Relaxed structures: MnHfSb2

In MnHfSb2, a fraction x of the Mn atoms was replaced by Fe. Every composition used one cell of 12 atoms with 3 of these sites, and the atoms and the lattice relaxed.

MnHfSb2 (P-3m1), spin-polarized, relaxed in PBEsol:
{"group": "P-3m1", "cell": {"a": 3.954, "c": 6.304}, "sites": [["Hf", "1a", 0, 0, 0], ["Mn", "1b", 0, 0, 0.5], ["Sb", "2d", "1/3", "2/3", 0.7201]]}

Mn2FeHf3Sb6 (P-31m), spin-polarized, relaxed in PBEsol:
{"group": "P-31m", "cell": {"a": 6.803, "c": 6.253}, "sites": [["Fe", "1b", 0, 0, 0.5], ["Hf", "1a", 0, 0, 0], ["Hf", "2c", "1/3", "2/3", 0], ["Mn", "2d", "1/3", "2/3", 0.5], ["Sb", "6k", 0, 0.3289, 0.7146]]}

Mn2FeHf3Sb6 (P-31m), spin-polarized, relaxed in HSE06:
{"group": "P-31m", "cell": {"a": 7.098, "c": 6.516}, "sites": [["Fe", "1b", 0, 0, 0.5], ["Hf", "1a", 0, 0, 0], ["Hf", "2c", "1/3", "2/3", 0], ["Mn", "2d", "1/3", "2/3", 0.5], ["Sb", "6k", 0, 0.3316, 0.7385]]}

MnFe2Hf3Sb6 (P-31m), relaxed in PBEsol:
{"group": "P-31m", "cell": {"a": 7.063, "c": 5.594}, "sites": [["Fe", "2d", "1/3", "2/3", 0.5], ["Hf", "1a", 0, 0, 0], ["Hf", "2c", "1/3", "2/3", 0], ["Mn", "1b", 0, 0, 0.5], ["Sb", "6k", 0, 0.3336, 0.6976]]}

MnFe2Hf3Sb6 (P-31m), relaxed in HSE06:
{"group": "P-31m", "cell": {"a": 7.123, "c": 5.674}, "sites": [["Fe", "2d", "1/3", "2/3", 0.5], ["Hf", "1a", 0, 0, 0], ["Hf", "2c", "1/3", "2/3", 0], ["Mn", "1b", 0, 0, 0.5], ["Sb", "6k", 0, 0.3336, 0.702]]}

FeHfSb2 (P-3m1), relaxed in r2SCAN:
{"group": "P-3m1", "cell": {"a": 4.106, "c": 5.64}, "sites": [["Fe", "1b", 0, 0, 0.5], ["Hf", "1a", 0, 0, 0], ["Sb", "2d", "1/3", "2/3", 0.6988]]}

FeHfSb2 (P-3m1), relaxed in PBEsol:
{"group": "P-3m1", "cell": {"a": 4.051, "c": 5.631}, "sites": [["Fe", "1b", 0, 0, 0.5], ["Hf", "1a", 0, 0, 0], ["Sb", "2d", "1/3", "2/3", 0.3038]]}

FeHfSb2 (P-3m1), relaxed in HSE06:
{"group": "P-3m1", "cell": {"a": 4.101, "c": 5.673}, "sites": [["Fe", "1b", 0, 0, 0.5], ["Hf", "1a", 0, 0, 0], ["Sb", "2d", "1/3", "2/3", 0.7018]]}
